Relaxed structures: amorphous SiO2/HfO2 with an oxide layer of 75% Cs and 25% Al

Each slab has the added oxide between SiO2 below and HfO2 above. Learned potentials melted, quenched and relaxed it. DFT then relaxed only its middle, for up to 12 steps.

A slab (Al2Cs6Hf24O102Si24), relaxed in r2SCAN:
158
Lattice="10.5 0 0 0 10.5 0 0 0 30" pbc="T T F"
O 0.076 7.246 5.156
O 2.615 6.814 5.332
O 3.907 4.44 5.737
O 7.717 6.801 5.685
O 5.443 2.107 5.823
O 1.752 9.341 5.798
O 6.523 4.466 5.874
Si 1.427 7.761 5.908
O 3.986 0.092 5.982
O 5.176 6.732 5.974
Si 9.23 7.217 6.085
Si 3.738 6.014 6.165
O 6.92 10.473 6.168
Si 5.208 3.607 6.3
O 9.103 8.836 6.271
Si 6.545 5.991 6.441
Si 5.449 0.635 6.502
Si 2.524 10.424 6.73
Si 8.323 10.082 6.939
O 1.488 1.186 6.956
O 9.348 0.839 7.141
O 9.539 5.99 7.129
O 10.342 3.313 7.17
O 1.266 7.563 7.524
Si 0.108 1.765 7.65
O 3.376 6.123 7.75
O 5.057 3.62 7.916
Si 10.142 4.735 7.95
O 5.37 0.556 8.121
O 6.45 5.825 8.092
O 2.964 9.984 8.249
O 7.96 9.428 8.365
Si 2.001 6.512 8.521
O 1.083 5.178 8.561
Si 5.653 4.68 8.979
Si 4.172 0.146 9.127
O 9.142 4.536 9.216
O 0.157 1.737 9.299
O 3.636 1.498 9.841
Si 8.27 9.131 9.893
O 6.584 3.789 9.976
O 4.466 5.176 9.994
O 2.318 7.167 9.954
O 9.866 8.681 10.128
O 4.76 9.636 10.217
Si 9.525 4.778 10.769
O 7.402 8.121 10.806
Si 0.24 2.136 10.885
O 7.974 10.41 10.852
O 0.267 3.764 11.065
O 9.971 6.258 11.102
Si 3.221 1.729 11.38
O 1.617 1.546 11.532
Si 4.174 4.765 11.54
Si 10.028 7.813 11.506
Si 6.855 3.792 11.571
Si 2.509 7.309 11.556
O 3.543 3.272 11.771
O 8.286 4.518 11.774
Si 4.618 9.599 11.831
O 9.592 1.659 11.891
O 3.099 5.861 12.105
O 1.065 7.808 12.146
O 3.526 8.432 12.105
O 7 2.34 12.241
Si 7.624 9.401 12.167
O 3.959 0.568 12.269
O 5.64 4.66 12.268
O 9.014 8.419 12.642
O 5.995 9.319 12.593
Si 8.328 1.644 12.963
O 7.984 0.106 13.325
Cs 1.326 3.841 14.146
Cs 0.614 10.137 14.079
O 8.732 2.496 14.255
Cs 7.568 5.757 14.756
Cs 5.441 0.769 15.534
O 2.071 1.5 15.652
O 5.138 6.686 15.729
Al 8.905 2.538 16.062
Cs 2.266 7.223 16.206
O 7.311 8.779 16.326
O 9.42 0.854 16.435
O 10.447 3.292 16.526
O 7.569 3.457 16.71
Hf 0.922 1.565 17.113
Hf 5.772 7.749 17.131
O 4.289 9.091 17.114
O 0.236 9.009 17.322
Hf 8.829 9.483 17.425
Cs 4.231 4.005 17.49
Al 7.797 3.906 18.408
O 5.918 6.139 18.387
O 1.696 2.86 18.46
O 2.089 0.419 18.644
O 5.204 0.95 18.594
O 1.616 5.651 18.603
O 8.971 5.274 18.719
O 9.108 2.767 18.859
O 8.418 8.088 18.852
O 9.427 0.069 18.997
Hf 4.052 9.857 18.969
Hf 0.253 4.181 19.076
Hf 0.729 9.485 19.305
O 2.518 8.39 19.355
O 6.533 3.444 19.503
O 5.407 8.523 19.569
Hf 5.563 6.69 20.241
Hf 9.043 6.749 20.169
Hf 2.213 1.877 20.333
Hf 5.565 1.943 20.294
Hf 1.952 6.687 20.261
Hf 9.23 1.503 20.385
O 3.808 2.97 20.372
O 0.228 7.949 20.416
O 0.412 2.892 20.641
O 3.79 5.923 20.733
O 0.494 0.352 20.848
O 3.764 0.377 20.804
O 7.346 0.868 20.809
O 0.242 5.501 20.761
O 7.33 5.965 20.86
O 2.082 1.671 22.476
O 5.573 1.671 22.475
O 9.079 1.666 22.473
O 2.085 6.918 22.457
O 5.568 6.919 22.458
O 9.079 6.913 22.455
O 2.08 4.389 22.668
O 5.58 4.39 22.669
O 9.08 4.384 22.659
O 2.083 9.643 22.659
O 5.579 9.643 22.659
O 9.08 9.639 22.652
Hf 0.33 5.5 22.942
Hf 3.83 5.506 22.947
Hf 7.331 5.5 22.942
Hf 0.332 0.256 22.951
Hf 3.83 0.262 22.956
Hf 7.331 0.256 22.951
Hf 2.082 8.166 24.043
Hf 5.578 8.168 24.044
Hf 9.081 8.165 24.038
Hf 2.08 2.919 24.063
Hf 5.58 2.92 24.062
Hf 9.08 2.917 24.059
O 0.33 1.619 24.431
O 3.829 1.624 24.438
O 7.33 1.621 24.428
O 0.331 6.869 24.41
O 3.829 6.874 24.422
O 7.328 6.872 24.409
O 0.327 4.064 24.48
O 3.83 4.068 24.482
O 7.333 4.066 24.481
O 0.329 9.309 24.468
O 3.83 9.316 24.475
O 7.332 9.312 24.47

A slab (Al2Cs6Hf24O102Si24), relaxed in r2SCAN:
158
Lattice="10.5 0 0 0 10.5 0 0 0 30" pbc="T T F"
O 3.533 9.895 5.317
O 1.272 0.677 5.405
O 3.287 2.171 5.372
O 3.229 7.18 5.666
O 9.991 2.781 5.76
Si 2.821 0.724 5.92
O 2.45 4.68 5.883
O 9.232 0.253 6.109
O 5.011 3.895 6.06
Si 0.002 1.269 6.167
O 7.404 2.807 6.216
Si 3.462 3.5 6.279
Si 3.416 8.642 6.347
Si 2.376 6.126 6.577
Si 8.826 3.444 6.687
O 0.836 6.633 6.739
O 8.62 5.064 6.786
Si 6.089 3.212 7.064
O 1.993 8.897 7.143
O 7.237 9.408 7.234
O 4.726 8.61 7.28
Si 8.752 9.887 7.408
O 3.221 0.674 7.526
O 6.768 6.92 7.48
O 9.786 8.64 7.581
O 0.48 1.343 7.726
Si 0.744 7.982 7.67
O 5.498 1.942 7.886
O 3.233 3.182 7.879
Si 7.53 5.58 7.902
Si 6.188 8.374 7.898
O 6.457 4.384 8.115
O 3.021 6.167 8.092
O 9.069 2.975 8.229
Si 3.953 1.817 8.428
O 8.807 0.345 8.727
Si 9.789 1.639 8.786
O 1.067 7.594 9.205
O 8.252 5.654 9.342
Si 2.57 6.973 9.455
O 6.138 8.458 9.503
O 3.526 8.247 9.744
O 3.671 1.464 9.952
O 10.469 1.917 10.245
Si 4.899 8.546 10.551
O 2.498 6.086 10.746
O 9.988 4.396 10.829
Si 8.513 5.051 10.833
O 5.845 2.056 11.11
O 5.351 4.844 11.238
O 4.944 10.021 11.162
Si 4.538 1.086 11.284
Si 0.382 3.132 11.314
O 1.918 3.715 11.364
Cs 9.897 9.03 11.402
O 7.639 3.833 11.504
O 8.311 6.402 11.69
O 4.994 7.469 11.73
Si 6.079 3.496 11.843
Si 2.227 5.185 12.066
Si 5.068 5.982 12.378
O 3.821 1.26 12.683
O 0.131 2.517 12.793
O 0.886 5.664 12.811
O 3.584 5.56 12.958
Si 7.858 6.819 13.226
O 5.521 3.308 13.345
O 6.319 6.127 13.428
O 7.935 8.37 13.435
Al 4.045 2.45 13.996
O 2.444 3.188 14.069
O 8.943 5.952 14.109
Cs 7.804 1.076 14.169
Si 0.884 2.848 14.27
Si 0.084 5.726 14.282
Cs 3.814 9.214 14.684
O 0.137 4.181 14.84
O 0.775 6.83 15.131
O 0.55 1.574 15.211
O 4.438 1.754 15.507
Cs 9.756 8.832 16.13
O 6.24 10.242 16.263
Cs 7.18 5.195 16.59
Al 5.479 1.276 16.791
Cs 2.801 5.787 16.759
O 2.064 9.949 16.985
O 6.875 2.306 17.13
Hf 1.138 1.226 17.155
O 1.893 2.995 17.466
O 7.759 7.897 17.887
Hf 6.402 9.279 17.981
O 4.655 8.32 18.121
O 4.65 0.568 18.336
O 9.938 1.001 18.274
O 9.027 3.877 18.56
Hf 8.085 2.117 18.713
O 4.29 4.084 18.672
Hf 2.909 9.579 18.806
O 10.165 7.477 18.871
O 7.131 0.338 19.097
O 2.042 0.978 19.066
Hf 2.56 3.194 19.319
O 2.714 7.548 19.34
O 1.356 5.008 19.678
O 6.424 6.068 19.78
Hf 8.28 7.615 19.835
O 6.532 2.627 20.02
Hf 4.813 7.502 20.091
O 6.487 8.655 20.061
Hf 0.234 0.656 20.24
Hf 5.459 0.839 20.22
Hf 10.141 4.099 20.185
Hf 5.454 4.357 20.198
Hf 0.938 7.314 20.236
O 1.269 9.377 20.163
O 1.021 2.564 20.51
O 9.119 2.167 20.645
O 4.01 2.328 20.648
O 4.094 9.545 20.594
O 9.258 5.912 20.727
O 9.143 9.266 20.693
O 4.006 5.747 20.77
O 5.189 0.588 22.308
O 10.44 0.578 22.322
O 5.189 4.085 22.309
O 10.442 4.08 22.325
O 5.19 7.587 22.305
O 10.442 7.582 22.325
O 2.662 0.582 22.503
O 7.914 0.591 22.515
O 2.664 4.085 22.507
O 7.916 4.088 22.513
O 2.661 7.585 22.502
O 7.918 7.59 22.514
Hf 3.781 2.334 22.79
Hf 9.032 2.338 22.809
Hf 3.78 5.837 22.789
Hf 9.033 5.838 22.809
Hf 3.78 9.335 22.787
Hf 9.032 9.34 22.808
Hf 1.2 0.581 23.902
Hf 6.441 0.59 23.897
Hf 1.201 4.081 23.904
Hf 6.442 4.089 23.896
Hf 1.2 7.583 23.904
Hf 6.442 7.59 23.894
O 2.351 2.331 24.321
O 5.151 2.341 24.265
O 7.592 2.341 24.331
O 10.409 2.332 24.278
O 2.348 5.836 24.321
O 5.149 5.842 24.263
O 7.589 5.84 24.326
O 10.405 5.83 24.282
O 2.349 9.329 24.322
O 5.149 9.339 24.261
O 7.589 9.341 24.327
O 10.405 9.338 24.281

A slab (Al2Cs6Hf24O102Si24), relaxed in r2SCAN:
158
Lattice="10.5 0 0 0 10.5 0 0 0 30" pbc="T T F"
O 6.418 1.572 5.312
O 6.151 4.342 5.338
O 4.098 6.416 5.313
O 1.29 6.825 5.357
O 8.534 3.008 5.485
O 9.166 7.465 5.457
O 7.341 9.453 5.619
O 0.769 2.7 5.884
Si 6.956 3.012 5.881
O 10.021 4.987 5.947
Si 5.498 5.743 5.945
O 6.619 6.899 5.889
O 4.811 10.078 5.877
Si 6.309 0.128 6.071
Si 10.364 6.546 6.087
Si 2.75 7.057 6.052
Si 7.791 7.989 6.172
O 2.642 0.963 6.342
Si 9.867 3.431 6.293
O 2.774 8.665 6.283
Si 3.431 10.082 6.706
Si 2.055 2.389 6.84
O 3.116 3.634 6.861
O 2.64 6.227 7.446
O 6.863 2.955 7.515
O 5.06 5.32 7.452
O 6.517 0.387 7.656
O 10.346 6.828 7.699
Si 3.524 4.917 7.805
O 8.091 8.083 7.78
O 9.66 3.035 7.867
O 3.594 10.123 8.312
O 1.585 2.335 8.398
Si 6.589 1.735 8.542
Si 9.029 7.041 8.619
O 8.13 5.674 8.793
Si 0.001 2.066 8.924
O 10.14 0.453 8.954
O 5.156 2.079 9.22
O 3.46 4.61 9.372
O 1.56 9.376 9.537
O 7.583 1.328 9.746
O 9.692 8.179 9.684
Si 3.047 9.934 9.815
Si 0.004 9.618 9.865
O 5.823 5.098 9.958
Cs 0.771 5.353 10.183
Si 7.359 5.405 10.239
O 10.185 2.637 10.404
O 3.274 0.856 10.605
Si 4.538 1.9 10.704
Si 4.41 4.942 10.823
O 3.709 8.791 10.777
O 7.61 6.913 10.861
O 8.114 4.186 10.977
O 3.239 6.186 11.157
Si 7.283 0.787 11.262
O 4.167 3.333 11.37
O 10.453 9.974 11.448
O 7.519 9.67 11.454
O 5.714 1.145 11.604
Si 9.154 3.071 11.663
Si 3.114 7.674 11.812
Si 7.795 8.114 11.945
O 8.277 1.731 12.131
O 1.533 7.97 12.167
O 5.269 5.433 12.271
O 9.291 7.982 12.589
Si 0.199 8.919 12.697
O 9.936 3.711 12.855
O 6.657 7.728 13.049
O 4.043 7.604 13.162
Si 5.406 6.662 13.284
Cs 1.227 5.583 13.912
O 0.374 9.43 14.156
Cs 4.23 1.659 14.831
O 5.672 6.065 14.758
Cs 8.173 8.116 15.64
Cs 8.872 3.379 15.841
O 3.292 4.333 15.775
Hf 4.908 5.282 16.415
O 3.282 6.811 16.569
O 0.448 6.257 16.821
O 4.862 9.782 16.829
O 5.916 3.601 16.947
Al 4.28 8.135 17.057
Cs 0.648 10.371 17.114
Hf 2.022 5.054 17.203
O 5.68 7.055 17.378
O 0.957 3.457 17.509
O 8.981 8.123 18.436
O 3.896 4.733 18.464
O 4.082 1.635 18.653
O 9.579 1.934 18.68
Hf 10.382 6.727 18.678
Hf 5.225 10.38 18.731
O 9.379 4.863 18.81
O 3.959 8.513 18.804
O 6.701 1.243 18.885
Hf 5.597 3.195 18.889
Al 0.062 3.383 19.09
O 6.364 5.155 19.109
O 1.518 5.539 19.201
O 1.202 8.069 19.347
Hf 5.583 7.008 19.419
O 6.494 8.934 19.447
O 1.75 0.049 20.045
O 1.66 3.15 20.117
Hf 8.373 1.627 20.154
Hf 2.899 1.584 20.312
Hf 2.962 4.843 20.288
Hf 8.048 4.999 20.332
Hf 8.303 8.466 20.269
Hf 2.644 8.806 20.316
O 7.046 3.204 20.367
O 4.284 3.286 20.732
O 4.004 6.698 20.712
O 7.052 6.838 20.741
O 9.548 6.771 20.732
O 9.097 10.279 20.726
O 4.282 10.358 20.696
O 9.547 3.323 20.799
O 3.042 1.538 22.409
O 8.291 1.538 22.412
O 3.042 5.04 22.41
O 8.291 5.038 22.412
O 3.042 8.538 22.409
O 8.292 8.536 22.411
O 0.319 1.535 22.612
O 5.571 1.537 22.607
O 0.319 5.034 22.61
O 5.571 5.036 22.606
O 0.32 8.535 22.609
O 5.57 8.537 22.606
Hf 4.458 3.288 22.892
Hf 9.707 3.284 22.898
Hf 4.457 6.787 22.892
Hf 9.707 6.784 22.897
Hf 4.459 10.288 22.894
Hf 9.709 10.283 22.896
Hf 1.795 1.534 23.997
Hf 7.044 1.536 23.997
Hf 1.795 5.034 23.997
Hf 7.044 5.036 23.997
Hf 1.796 8.533 23.996
Hf 7.043 8.536 23.996
O 0.649 3.285 24.425
O 3.09 3.286 24.365
O 5.899 3.288 24.42
O 8.34 3.288 24.37
O 0.651 6.784 24.422
O 3.091 6.787 24.368
O 5.899 6.787 24.418
O 8.341 6.787 24.371
O 0.65 10.283 24.422
O 3.092 10.286 24.366
O 5.899 10.287 24.419
O 8.341 10.285 24.369

A slab (Al2Cs6Hf24O102Si24), relaxed in r2SCAN:
158
Lattice="10.5 0 0 0 10.5 0 0 0 30" pbc="T T F"
O 2.559 4.74 5.304
O 4.433 6.752 5.317
O 5.259 4.156 5.373
O 10.474 4.151 5.641
Si 4.066 5.213 5.751
O 2.59 8.597 5.75
O 5.133 9.379 5.813
O 5.955 1.586 5.858
O 10.284 9.016 6.028
O 7.864 3.404 6.051
Si 6.244 3.152 6.238
Si 4.122 8.143 6.157
Si 1.242 4.993 6.255
O 0.971 6.608 6.287
O 7.634 10.082 6.315
Si 6.064 0.06 6.472
Si 1.165 8.214 6.458
Si 9.262 3.897 6.715
Si 8.955 9.348 6.954
O 3.843 5.244 7.35
O 9.126 5.378 7.357
O 8.441 7.936 7.528
O 5.896 3.523 7.784
O 1.379 4.453 7.807
O 4.256 7.725 7.755
O 9.848 2.943 7.93
O 5.434 0.229 7.971
O 1.408 8.662 7.991
O 6.817 6.023 8.131
Si 8.358 6.497 8.207
O 9.446 10.3 8.168
Si 3.867 6.323 8.544
Si 6.134 4.733 8.845
O 7.513 1.624 8.877
Si 0.545 3.571 8.904
Si 6.197 0.714 9.312
O 2.481 6.513 9.276
Si 8.556 0.44 9.371
Si 1.722 7.939 9.382
O 4.853 5.522 9.554
O 1.311 2.39 9.688
O 8.667 6.445 9.79
O 7.234 10.012 9.847
O 7.031 4.186 10.04
O 0.104 4.7 10.049
O 0.325 7.511 9.983
O 2.681 8.813 10.313
O 5.137 1.302 10.361
Si 10.082 6.179 10.536
O 9.482 0.832 10.611
Si 1.659 1.935 11.228
Cs 6.331 7.549 11.377
O 1.947 0.393 11.529
O 3.097 2.646 11.551
Si 4.65 2.106 11.719
Si 7.084 3.993 11.687
Si 2.452 9.391 11.813
O 8.216 2.81 11.859
Si 9.337 1.687 12.017
O 5.571 3.379 11.973
O 10.176 6.419 12.125
O 0.365 2.326 12.158
O 1.231 8.588 12.501
O 3.906 9.274 12.532
O 7.333 5.25 12.559
O 9.005 8.65 12.941
O 4.748 1.156 12.994
Cs 2.476 5.221 13.015
Si 10.386 7.78 13.077
O 8.906 0.71 13.215
O 6.583 9.793 13.241
Si 4.963 10.137 13.571
Si 8.17 9.832 13.762
O 0.264 7.369 14.53
O 4.539 9.902 15.036
O 8.306 9.735 15.329
O 1.637 5.199 15.511
Cs 4.615 7.096 15.646
Cs 7.947 4.544 15.663
Cs 1.466 10.322 15.739
Al 0.706 6.72 16.126
Cs 6.164 1.439 16.653
O 10.206 2.45 16.69
Hf 1.052 3.918 16.939
O 10.088 5.543 16.944
O 2.762 2.782 16.987
O 2.112 7.435 17.016
Al 8.432 8.98 16.963
O 9.905 8.034 17.087
O 7.036 7.894 17.161
O 8.462 10.383 18.174
O 1.214 0.41 18.538
O 4.364 0.722 18.548
O 8.085 2.812 18.501
Hf 9.703 1.773 18.621
O 1.289 5.405 18.649
Hf 2.74 1.853 18.74
O 7.984 5.562 18.656
O 4.606 6.207 18.663
Hf 9.817 6.666 18.713
O 0.916 2.912 18.82
Hf 2.611 7.049 18.912
Hf 6.574 7.059 18.935
O 0.777 7.927 19.55
O 8.427 7.955 19.605
O 6.049 8.813 19.724
O 3.144 8.793 19.756
O 3.049 3.402 20.026
O 6.032 3.44 20.024
Hf 7.923 4.106 20.093
Hf 7.946 9.827 20.132
Hf 4.6 4.723 20.247
Hf 1.232 9.771 20.161
Hf 4.635 10.165 20.171
Hf 0.981 4.279 20.322
O 9.7 3.081 20.433
O 9.814 0.257 20.498
O 9.924 5.677 20.583
O 6.425 0.588 20.703
O 2.771 0.656 20.699
O 2.781 5.894 20.706
O 6.33 5.927 20.708
O 1.08 4.64 22.323
O 4.581 4.641 22.323
O 8.083 4.64 22.321
O 1.082 9.889 22.324
O 4.58 9.89 22.324
O 8.083 9.889 22.325
O 1.081 1.915 22.516
O 4.581 1.915 22.518
O 8.079 1.916 22.516
O 1.081 7.167 22.514
O 4.581 7.167 22.517
O 8.081 7.166 22.516
Hf 2.831 0.8 22.807
Hf 6.33 0.801 22.807
Hf 9.829 0.8 22.806
Hf 2.83 6.051 22.805
Hf 6.33 6.051 22.805
Hf 9.83 6.051 22.805
Hf 1.081 3.386 23.905
Hf 4.581 3.387 23.906
Hf 8.081 3.387 23.906
Hf 1.081 8.636 23.907
Hf 4.582 8.637 23.907
Hf 8.082 8.636 23.907
O 2.831 2.24 24.332
O 6.33 2.239 24.334
O 9.83 2.239 24.329
O 2.83 4.681 24.279
O 6.333 4.68 24.279
O 9.83 4.681 24.279
O 2.83 7.489 24.331
O 6.332 7.488 24.333
O 9.831 7.488 24.33
O 2.831 9.93 24.282
O 6.331 9.929 24.281
O 9.832 9.931 24.281

A slab (Al2Cs6Hf24O102Si24), relaxed in r2SCAN:
158
Lattice="10.5 0 0 0 10.5 0 0 0 30" pbc="T T F"
O 8.712 0.802 5.272
O 3.571 0.845 5.439
O 0.924 1.578 5.387
O 3.072 6.178 5.428
O 9.361 3.34 5.514
O 2.744 3.464 5.528
O 8.337 8.736 5.714
O 6.132 10.405 5.67
O 0.664 5.128 5.836
Si 9.87 1.815 5.852
O 8.807 6.131 5.924
O 4.128 8.732 5.898
Si 2.43 1.911 5.956
Si 7.721 10.218 6.016
Si 2.249 4.91 6.077
Si 4.583 10.281 6.197
Si 9.651 4.77 6.258
Si 3.612 7.319 6.484
Si 8.448 7.494 6.754
O 4.711 6.505 7.363
O 7.008 7.413 7.448
O 9.931 1.533 7.456
O 2.352 7.602 7.494
O 2.51 1.845 7.583
O 7.852 10.403 7.628
O 2.392 4.998 7.701
O 4.439 0.126 7.8
O 9.295 4.494 7.831
O 9.434 7.773 8.032
O 7.606 2.42 8.124
O 6.715 4.896 8.212
Si 6.062 6.389 8.223
Si 8.604 1.15 8.309
Si 2.115 6.365 8.533
Si 3.667 1.329 8.602
Si 7.96 3.932 8.583
O 4.771 2.489 8.978
O 0.591 6.157 9.04
Si 9.874 7.108 9.41
O 5.805 6.967 9.718
O 8.976 0.686 9.832
O 2.893 6.745 9.873
O 3.187 0.709 9.96
O 8.361 3.658 10.128
O 8.704 6.311 10.23
O 2.861 3.798 10.265
Si 4.409 3.333 10.379
O 10.304 8.316 10.371
O 5.271 4.675 10.674
O 0.912 0.451 10.909
Cs 5.997 9.929 10.884
O 0.391 3.918 11.006
O 2.934 8.939 11.041
Si 5.417 6.226 11.129
Si 9.854 0.633 11.228
Si 2.444 10.462 11.183
Si 9.383 3.555 11.378
Si 1.905 4.212 11.528
Si 2.634 7.276 11.46
O 4.629 2.383 11.669
Si 8.353 6.161 11.833
O 9.407 2.026 11.973
O 2.04 5.743 11.973
O 4.255 6.977 11.972
Si 10.289 8.374 12.001
O 6.765 6.366 12.059
O 9.568 9.862 12.231
O 8.796 4.691 12.399
O 1.281 7.988 12.441
O 2.961 0.608 12.568
O 9.181 7.323 12.601
O 2.308 3.177 12.713
Si 3.579 2.116 12.956
O 4.21 2.172 14.362
Cs 4.595 6.906 15.425
Cs 0.867 2.988 15.643
Cs 7.133 2.771 16.098
Cs 3.019 10.383 16.25
Cs 8.517 6.931 16.34
O 2.761 5.042 16.385
O 0.989 7.91 16.939
O 5.49 4.881 16.997
Al 4.011 3.893 17.117
O 0.077 5.123 17.078
Al 1.494 6.173 17.053
O 4.527 2.143 17.308
O 6.691 10.216 18.709
O 1.491 10.402 18.734
O 1.349 3.11 18.826
O 3.78 4.064 18.835
O 1.633 6.363 18.797
O 6.795 6.958 18.755
O 9.515 10.226 18.79
O 9.324 3.117 18.892
O 9.574 6.828 18.928
O 4.271 6.941 18.881
Hf 0.361 8.517 18.905
O 4.196 10.125 18.867
Hf 5.465 1.404 19.05
O 6.455 3.244 18.952
Hf 5.56 5.2 19.091
Hf 0.165 4.855 19.17
Hf 0.238 1.459 19.352
Hf 5.538 8.546 19.36
O 1.763 8.444 20.35
Hf 2.772 3.31 20.408
Hf 7.958 3.25 20.396
Hf 2.896 6.645 20.391
Hf 8.186 6.831 20.39
Hf 2.826 10.243 20.361
Hf 8.145 10.237 20.355
O 7.013 5.109 20.528
O 6.968 1.43 20.563
O 4.212 1.602 20.641
O 1.686 1.475 20.748
O 1.642 4.933 20.732
O 6.979 8.56 20.745
O 9.452 5 20.82
O 9.539 8.571 20.804
O 9.469 1.445 20.889
O 4.303 5.114 20.895
O 4.225 8.547 20.912
O 3.091 3.271 22.513
O 8.345 3.289 22.512
O 3.096 6.76 22.518
O 8.348 6.788 22.511
O 3.09 10.283 22.522
O 8.342 10.277 22.52
O 0.367 3.282 22.714
O 5.62 3.28 22.7
O 0.375 6.783 22.711
O 5.621 6.776 22.702
O 0.369 10.279 22.727
O 5.614 10.281 22.716
Hf 4.499 1.531 23.002
Hf 9.756 1.532 23.005
Hf 4.5 5.026 22.996
Hf 9.755 5.034 22.998
Hf 4.507 8.525 23
Hf 9.755 8.529 23.009
Hf 1.839 3.278 24.101
Hf 7.084 3.284 24.093
Hf 1.839 6.774 24.103
Hf 7.089 6.779 24.093
Hf 1.84 10.278 24.11
Hf 7.087 10.281 24.101
O 0.689 1.532 24.535
O 3.13 1.531 24.478
O 5.937 1.537 24.526
O 8.375 1.538 24.467
O 0.686 5.032 24.53
O 3.129 5.017 24.473
O 5.934 5.03 24.522
O 8.376 5.038 24.463
O 0.691 8.524 24.54
O 3.131 8.521 24.467
O 5.94 8.527 24.524
O 8.379 8.53 24.476

A slab (Al2Cs6Hf24O102Si24), relaxed in r2SCAN:
158
Lattice="10.5 0 0 0 10.5 0 0 0 30" pbc="T T F"
O 4.519 5.859 5.25
O 6.736 7.377 5.389
O 4.384 8.617 5.352
O 4.951 3.143 5.585
O 8.844 5.83 5.727
O 5.227 0.574 5.787
Si 5.155 7.275 5.773
O 8.979 3.137 5.926
O 2.621 10.382 6.039
O 0.638 4.596 6.184
Si 4.517 4.554 6.241
Si 8.043 7.101 6.324
Si 4.161 9.939 6.258
O 8.569 0.456 6.432
Si 9.541 4.578 6.443
O 9.036 8.365 6.386
O 1.422 2.11 6.494
Si 5.426 1.963 6.602
Si 8.461 1.982 6.948
O 3.075 4.313 6.934
Si 1.624 3.633 7.048
Si 1.598 0.597 7.074
O 6.899 2.22 7.167
Si 9.264 9.726 7.222
O 5.689 4.797 7.348
O 0.322 10.137 7.267
O 5.017 7.252 7.399
O 7.51 6.721 7.821
O 4.37 9.854 7.898
O 4.508 1.939 7.955
O 9.303 4.631 8.076
Si 6.006 6.187 8.12
O 9.339 2.092 8.329
O 2.257 0.732 8.553
O 1.1 3.578 8.601
Si 3.866 0.668 8.739
O 8.564 9.489 8.69
Si 10.008 3.449 8.961
O 5.6 5.867 9.66
Cs 1.291 8.144 9.825
Cs 6.802 3.031 10.049
O 4.313 0.755 10.238
O 3.663 4.035 10.302
Si 8.246 9.446 10.304
O 9.886 3.668 10.541
Si 4.226 5.55 10.501
O 6.82 10.186 10.636
O 8.345 7.854 10.736
O 3.394 6.689 11.092
O 9.378 10.243 11.133
O 10.284 6.108 11.505
O 2.288 9.871 11.453
Si 3.53 0.295 11.681
Si 3.132 3.426 11.806
Si 0.059 4.513 11.826
O 1.64 4.112 11.997
Si 9.102 7.17 12.042
O 3.088 1.867 12.118
Si 6.349 0.123 12.203
O 6.192 1.75 12.377
O 4.829 10.142 12.491
O 4.484 3.974 12.578
Si 9.298 10.014 12.808
O 8.1 6.277 12.925
O 9.708 8.388 12.894
O 7.015 3.995 13.057
O 9.685 4.19 13.136
O 7.596 10.032 13.05
Si 5.714 3.041 13.331
O 10.057 0.471 13.732
Si 8.254 4.83 13.702
O 5.278 2.738 14.751
O 8.234 4.956 15.267
Cs 1.847 0.771 15.821
Cs 1.369 5.282 15.927
Cs 5.249 6.077 16.038
Cs 8.289 0.535 16.081
O 5.052 0.562 16.197
Al 5.115 2.313 16.569
Al 8.295 3.976 16.759
O 3.629 8.777 16.794
O 6.396 8.805 16.849
O 3.575 3.134 16.857
O 6.764 3.074 16.894
O 9.89 3.29 16.86
Si 4.999 9.641 16.936
O 8.175 4.69 18.377
O 5.096 1.955 18.609
O 1.541 4.463 18.563
O 1.451 7.218 18.641
O 1.403 9.722 18.623
O 4.962 9.844 18.59
O 8.625 9.784 18.648
O 1.502 1.943 18.677
O 5.03 4.502 18.723
O 8.553 7.311 18.682
O 5.006 7.303 18.78
O 8.487 2.1 18.869
Hf 10.358 3.183 18.863
Hf 3.251 3.299 18.866
Hf 3.158 8.501 18.919
Hf 6.846 8.524 18.939
Hf 6.697 3.293 19.095
Hf 10.255 8.557 19.151
Hf 1.511 0.609 20.215
Hf 8.519 0.637 20.24
Hf 4.986 0.655 20.223
O 10.164 4.726 20.217
Hf 1.496 5.83 20.159
Hf 4.98 5.884 20.217
Hf 8.456 5.881 20.154
O 6.746 9.991 20.348
O 3.221 4.75 20.407
O 3.253 9.954 20.373
O 6.788 4.738 20.533
O 3.297 1.995 20.602
O 3.186 7.256 20.614
O 6.797 7.27 20.623
O 10.265 9.957 20.578
O 6.678 1.985 20.707
O 10.307 1.975 20.651
O 10.252 7.229 20.674
O 1.505 0.845 22.342
O 4.997 0.843 22.343
O 8.492 0.843 22.344
O 1.501 6.101 22.317
O 4.994 6.096 22.321
O 8.493 6.098 22.318
O 1.501 3.371 22.527
O 4.997 3.369 22.537
O 8.497 3.368 22.532
O 1.504 8.628 22.515
O 5.006 8.626 22.518
O 8.501 8.626 22.516
Hf 3.248 2.253 22.829
Hf 6.746 2.255 22.83
Hf 10.25 2.257 22.825
Hf 3.253 7.509 22.797
Hf 6.752 7.508 22.799
Hf 10.252 7.511 22.795
Hf 1.5 4.849 23.906
Hf 4.997 4.849 23.913
Hf 8.498 4.849 23.908
Hf 1.504 10.087 23.919
Hf 5.004 10.087 23.922
Hf 8.502 10.087 23.921
O 3.25 0.881 24.303
O 6.746 0.883 24.305
O 10.251 0.882 24.294
O 3.245 3.699 24.349
O 6.749 3.702 24.348
O 10.251 3.702 24.342
O 3.246 6.141 24.274
O 6.746 6.142 24.276
O 10.248 6.141 24.267
O 3.255 8.937 24.333
O 6.755 8.938 24.339
O 10.253 8.939 24.333
